Relaxed structures from a DFT study of Si(CH3)(N(C(CH3)(NCH3))(CH3)) adsorbed on Cu(111)

They can include metastable forms and reference structures, such as a clean host or a free molecule. Learned potentials proposed many of the starting structures, and made any amorphous part.

A slab (C5Cu64H12N2Si), relaxed in rev-vdW-DF2 with the first 32 atoms held:
84
Lattice="10.2041 0 0 -5.102 8.837 0 0 0 25" pbc="T T F"
Cu 1.276 0.736 6
Cu 3.826 0.736 6
Cu 6.378 0.736 6
Cu 8.929 0.736 6
Cu 0 2.946 6
Cu 2.551 2.946 6
Cu 5.102 2.946 6
Cu 7.653 2.946 6
Cu -1.276 5.155 6
Cu 1.275 5.155 6
Cu 3.826 5.155 6
Cu 6.378 5.155 6
Cu -2.551 7.364 6
Cu 0 7.364 6
Cu 2.551 7.364 6
Cu 5.102 7.364 6
Cu 0 0 8.083
Cu 2.551 0 8.083
Cu 5.102 0 8.083
Cu 7.653 0 8.083
Cu -1.276 2.209 8.083
Cu 1.275 2.209 8.083
Cu 3.826 2.209 8.083
Cu 6.378 2.209 8.083
Cu -2.551 4.418 8.083
Cu 0 4.418 8.083
Cu 2.551 4.418 8.083
Cu 5.102 4.418 8.083
Cu -3.827 6.628 8.083
Cu -1.276 6.628 8.083
Cu 1.276 6.628 8.083
Cu 3.826 6.628 8.083
Cu 2.511 1.488 10.137
Cu 5.068 1.492 10.147
Cu 7.624 1.489 10.141
Cu -1.315 3.698 10.142
Cu 3.792 3.7 10.144
Cu -2.577 5.914 10.135
Cu 5.073 5.914 10.142
Cu -1.314 8.118 10.127
Cu 1.237 8.118 10.147
Cu 3.796 8.116 10.142
Cu -0.032 1.488 10.151
Cu 1.23 3.732 10.201
Cu 6.351 3.701 10.15
Cu -0.018 5.901 10.182
Cu 2.49 5.897 10.191
Cu -3.846 8.109 10.16
Cu 1.228 0.761 12.225
Cu 3.775 0.783 12.205
Cu 6.34 0.772 12.204
Cu 8.884 0.75 12.224
Cu -0.052 2.934 12.215
Cu 7.597 2.945 12.216
Cu 2.516 2.952 12.184
Cu 5.062 2.967 12.214
Cu -1.325 5.1 12.196
Cu 3.805 5.177 12.182
Cu 6.327 5.171 12.198
Cu -0.054 7.443 12.178
Cu 2.522 7.406 12.185
Cu 5.062 7.386 12.216
Cu -2.592 7.426 12.27
Cu 1.216 5.182 12.484
Si -1.438 6.415 14.033
N 1.455 5.393 14.531
H 2.334 3.506 14.696
H 3.505 4.832 14.822
N 0.006 7.175 14.878
H 3.87 0.006 15.147
C 2.479 4.52 15.101
H 5.592 0.397 15.161
H 6.773 5.507 15.214
C 1.157 6.503 15.172
C -2.479 5.945 15.542
C -0.25 8.484 15.488
H 2.259 8.159 15.96
H -1.928 5.202 16.144
H 2.411 4.456 16.2
H -2.685 6.823 16.175
C 2.06 7.107 16.217
H 3.021 6.588 16.265
H -0.26 8.431 16.589
H 1.597 7.096 17.217

A slab (C5Cu64H12N2Si), relaxed in rev-vdW-DF2 with the first 32 atoms held:
84
Lattice="10.2041 0 0 -5.102 8.837 0 0 0 25" pbc="T T F"
Cu 1.276 0.736 6
Cu 3.826 0.736 6
Cu 6.378 0.736 6
Cu 8.929 0.736 6
Cu 0 2.946 6
Cu 2.551 2.946 6
Cu 5.102 2.946 6
Cu 7.653 2.946 6
Cu -1.276 5.155 6
Cu 1.275 5.155 6
Cu 3.826 5.155 6
Cu 6.378 5.155 6
Cu -2.551 7.364 6
Cu 0 7.364 6
Cu 2.551 7.364 6
Cu 5.102 7.364 6
Cu 0 0 8.083
Cu 2.551 0 8.083
Cu 5.102 0 8.083
Cu 7.653 0 8.083
Cu -1.276 2.209 8.083
Cu 1.275 2.209 8.083
Cu 3.826 2.209 8.083
Cu 6.378 2.209 8.083
Cu -2.551 4.418 8.083
Cu 0 4.418 8.083
Cu 2.551 4.418 8.083
Cu 5.102 4.418 8.083
Cu -3.827 6.628 8.083
Cu -1.276 6.628 8.083
Cu 1.276 6.628 8.083
Cu 3.826 6.628 8.083
Cu 2.523 1.489 10.141
Cu 5.074 1.49 10.142
Cu 7.619 1.486 10.142
Cu -1.308 3.702 10.144
Cu 1.242 3.702 10.147
Cu 3.793 3.706 10.147
Cu -0.033 5.918 10.137
Cu 2.517 5.915 10.127
Cu -3.86 8.126 10.142
Cu 3.794 8.111 10.136
Cu -0.03 1.486 10.15
Cu 6.342 3.732 10.191
Cu -2.617 5.905 10.201
Cu 5.085 5.901 10.182
Cu -1.305 8.12 10.151
Cu 1.259 8.112 10.16
Cu 1.248 0.783 12.216
Cu 3.793 0.767 12.224
Cu 6.34 0.758 12.216
Cu 8.889 0.771 12.198
Cu 5.051 2.948 12.185
Cu -0.038 2.969 12.214
Cu 2.502 2.959 12.203
Cu 7.624 2.952 12.182
Cu -1.298 5.182 12.184
Cu 1.21 5.175 12.205
Cu 3.731 5.16 12.176
Cu -2.567 7.413 12.215
Cu -0.044 7.392 12.225
Cu 5.124 7.433 12.197
Cu 2.479 7.367 12.272
Cu 6.325 5.191 12.484
Si 3.932 6.86 14.033
N 6.265 4.872 14.53
H -1.866 5.055 14.694
H 7.777 3.376 14.813
N 3.997 5.23 14.879
C 7.534 4.42 15.097
H 8.828 0.203 15.217
H 2.456 3.779 15.153
C 5.155 4.569 15.169
H 1.933 5.465 15.151
C 2.736 4.792 15.486
C 3.818 7.995 15.544
H 4.275 2.78 15.944
H 4.735 7.885 16.148
C 5.085 3.477 16.207
H 7.556 4.506 16.197
H 2.952 7.736 16.174
H 6.016 2.907 16.252
H 2.777 4.82 16.587
H 4.861 3.876 17.209

A slab (C5Cu64H12N2Si), relaxed in rev-vdW-DF2 with the first 32 atoms held:
84
Lattice="10.2041 0 0 -5.102 8.837 0 0 0 25" pbc="T T F"
Cu 1.276 0.736 6
Cu 3.826 0.736 6
Cu 6.378 0.736 6
Cu 8.929 0.736 6
Cu 0 2.946 6
Cu 2.551 2.946 6
Cu 5.102 2.946 6
Cu 7.653 2.946 6
Cu -1.276 5.155 6
Cu 1.275 5.155 6
Cu 3.826 5.155 6
Cu 6.378 5.155 6
Cu -2.551 7.364 6
Cu 0 7.364 6
Cu 2.551 7.364 6
Cu 5.102 7.364 6
Cu 0 0 8.083
Cu 2.551 0 8.083
Cu 5.102 0 8.083
Cu 7.653 0 8.083
Cu -1.276 2.209 8.083
Cu 1.275 2.209 8.083
Cu 3.826 2.209 8.083
Cu 6.378 2.209 8.083
Cu -2.551 4.418 8.083
Cu 0 4.418 8.083
Cu 2.551 4.418 8.083
Cu 5.102 4.418 8.083
Cu -3.827 6.628 8.083
Cu -1.276 6.628 8.083
Cu 1.276 6.628 8.083
Cu 3.826 6.628 8.083
Cu 2.524 1.5 10.146
Cu 7.62 1.489 10.141
Cu -1.305 3.705 10.137
Cu 1.251 3.695 10.149
Cu -0.042 5.909 10.146
Cu 2.514 5.904 10.136
Cu -3.85 8.127 10.145
Cu -1.31 8.125 10.141
Cu 1.235 8.11 10.135
Cu 3.788 8.117 10.138
Cu -0.025 1.496 10.152
Cu 5.069 1.503 10.157
Cu 3.803 3.687 10.173
Cu 6.328 3.712 10.205
Cu -2.612 5.888 10.185
Cu 5.087 5.898 10.179
Cu 3.804 0.707 12.234
Cu 6.363 0.718 12.178
Cu 1.231 0.765 12.211
Cu 8.896 0.755 12.22
Cu -0.054 2.971 12.222
Cu 7.659 2.951 12.175
Cu -1.309 5.176 12.213
Cu 1.216 5.201 12.224
Cu 3.746 5.2 12.172
Cu -2.59 7.388 12.175
Cu -0.04 7.376 12.217
Cu 2.512 7.386 12.216
Cu 5.052 7.417 12.169
Cu 5.109 2.939 12.274
Cu 2.441 3.031 12.254
Cu 6.337 5.173 12.415
Si 3.443 2.101 14.044
N 4.99 3.016 14.473
N 5.822 5.2 14.452
H -3.218 6.905 14.747
H 6.04 1.207 14.788
H 5.239 7.21 14.848
H 7.032 2.677 14.983
C 4.992 4.354 14.969
C 6.035 6.491 15.111
C 6.041 2.237 15.179
H 1.922 0.687 15.379
C 2.786 1.315 15.64
H 3.009 4.522 15.681
H 3.55 0.677 16.113
C 4.03 4.646 16.083
H 6.088 6.389 16.207
H 5.859 2.206 16.269
H 2.457 2.072 16.369
H 4.115 5.663 16.479
H 4.149 3.921 16.902

A slab (C5Cu64H12N2Si), relaxed in rev-vdW-DF2 with the first 32 atoms held:
84
Lattice="10.2041 0 0 -5.102 8.837 0 0 0 25" pbc="T T F"
Cu 1.276 0.736 6
Cu 3.826 0.736 6
Cu 6.378 0.736 6
Cu 8.929 0.736 6
Cu 0 2.946 6
Cu 2.551 2.946 6
Cu 5.102 2.946 6
Cu 7.653 2.946 6
Cu -1.276 5.155 6
Cu 1.275 5.155 6
Cu 3.826 5.155 6
Cu 6.378 5.155 6
Cu -2.551 7.364 6
Cu 0 7.364 6
Cu 2.551 7.364 6
Cu 5.102 7.364 6
Cu 0 0 8.083
Cu 2.551 0 8.083
Cu 5.102 0 8.083
Cu 7.653 0 8.083
Cu -1.276 2.209 8.083
Cu 1.275 2.209 8.083
Cu 3.826 2.209 8.083
Cu 6.378 2.209 8.083
Cu -2.551 4.418 8.083
Cu 0 4.418 8.083
Cu 2.551 4.418 8.083
Cu 5.102 4.418 8.083
Cu -3.827 6.628 8.083
Cu -1.276 6.628 8.083
Cu 1.276 6.628 8.083
Cu 3.826 6.628 8.083
Cu -0.037 1.482 10.146
Cu 2.509 1.49 10.146
Cu 5.065 1.501 10.147
Cu 7.628 1.485 10.143
Cu 1.241 3.691 10.143
Cu 6.342 3.695 10.136
Cu -2.582 5.911 10.139
Cu -0.035 5.917 10.137
Cu -1.301 8.133 10.132
Cu 1.251 8.125 10.141
Cu -1.309 3.691 10.15
Cu 3.796 3.74 10.188
Cu 2.536 5.905 10.184
Cu 5.053 5.917 10.203
Cu -3.869 8.117 10.162
Cu 3.814 8.109 10.172
Cu 3.791 0.768 12.216
Cu 6.301 0.768 12.225
Cu 8.794 0.769 12.232
Cu -0.05 2.969 12.208
Cu 2.507 2.972 12.175
Cu 5.061 2.971 12.215
Cu 7.605 2.972 12.218
Cu 6.379 5.14 12.174
Cu -1.308 5.171 12.219
Cu 1.199 5.174 12.167
Cu -2.533 7.386 12.164
Cu -0.037 7.388 12.215
Cu 2.474 7.414 12.195
Cu 1.281 0.78 12.256
Cu 5.131 7.344 12.281
Cu 3.782 5.202 12.416
Si -0.145 0.344 14.035
N 3.548 5.646 14.436
N 5.132 7.379 14.477
H 2.342 3.939 14.553
H -2.986 7.612 14.719
C 2.526 4.856 15.128
H 6.616 5.965 15.052
C 4.071 6.641 15.073
H 1.574 5.412 15.19
C -3.806 7.039 15.178
H 0.105 2.406 15.352
C -0.023 1.352 15.64
H 2.845 4.579 16.146
H 9.263 1.276 16.244
H 0.839 1.049 16.256
H -3.848 7.281 16.256
H 2.572 7.352 16.431
C 3.631 7.042 16.458
H 4.229 7.874 16.842
H 3.699 6.203 17.167

A slab (C5Cu64H12N2Si), relaxed in rev-vdW-DF2 with the first 32 atoms held:
84
Lattice="10.2041 0 0 -5.102 8.837 0 0 0 25" pbc="T T F"
Cu 1.276 0.736 6
Cu 3.826 0.736 6
Cu 6.378 0.736 6
Cu 8.929 0.736 6
Cu 0 2.946 6
Cu 2.551 2.946 6
Cu 5.102 2.946 6
Cu 7.653 2.946 6
Cu -1.276 5.155 6
Cu 1.275 5.155 6
Cu 3.826 5.155 6
Cu 6.378 5.155 6
Cu -2.551 7.364 6
Cu 0 7.364 6
Cu 2.551 7.364 6
Cu 5.102 7.364 6
Cu 0 0 8.083
Cu 2.551 0 8.083
Cu 5.102 0 8.083
Cu 7.653 0 8.083
Cu -1.276 2.209 8.083
Cu 1.275 2.209 8.083
Cu 3.826 2.209 8.083
Cu 6.378 2.209 8.083
Cu -2.551 4.418 8.083
Cu 0 4.418 8.083
Cu 2.551 4.418 8.083
Cu 5.102 4.418 8.083
Cu -3.827 6.628 8.083
Cu -1.276 6.628 8.083
Cu 1.276 6.628 8.083
Cu 3.826 6.628 8.083
Cu -0.032 1.488 10.145
Cu 2.524 1.482 10.14
Cu 7.614 1.492 10.146
Cu -1.315 3.705 10.15
Cu 1.245 3.7 10.148
Cu 3.802 3.694 10.135
Cu 6.338 3.701 10.131
Cu -2.581 5.914 10.138
Cu -0.034 5.916 10.144
Cu 2.525 5.906 10.148
Cu -1.307 8.121 10.143
Cu 1.24 8.125 10.142
Cu 5.066 1.506 10.163
Cu 5.068 5.929 10.183
Cu -3.878 8.097 10.2
Cu 3.82 8.101 10.194
Cu 1.24 0.771 12.181
Cu 3.784 0.75 12.221
Cu 6.334 0.761 12.217
Cu 8.879 0.776 12.184
Cu 2.495 2.946 12.197
Cu -0.044 2.972 12.209
Cu 7.616 2.966 12.209
Cu 3.741 5.148 12.19
Cu -1.298 5.181 12.217
Cu 1.216 5.178 12.199
Cu 6.405 5.214 12.181
Cu -2.553 7.399 12.216
Cu -0.036 7.392 12.228
Cu 2.483 7.39 12.182
Cu 5.028 2.942 12.277
Cu 5.073 7.367 12.479
Si 5.349 4.439 14.025
N 4.8 7.443 14.528
H 0.921 0.287 14.715
H 9.397 0.665 14.849
N 3.941 5.307 14.838
H 3.098 3.409 15.094
H 1.913 4.718 15.149
C 5.067 8.754 15.117
C 3.973 6.635 15.157
H 7.193 3.309 15.257
C 2.935 4.435 15.453
C 6.311 3.891 15.56
H 1.994 6.773 15.961
H 6.643 4.781 16.12
H 5.682 3.274 16.222
C 3.008 7.117 16.211
H 5.156 8.709 16.216
H 2.988 8.209 16.266
H 3.005 4.437 16.554
H 3.254 6.714 17.206
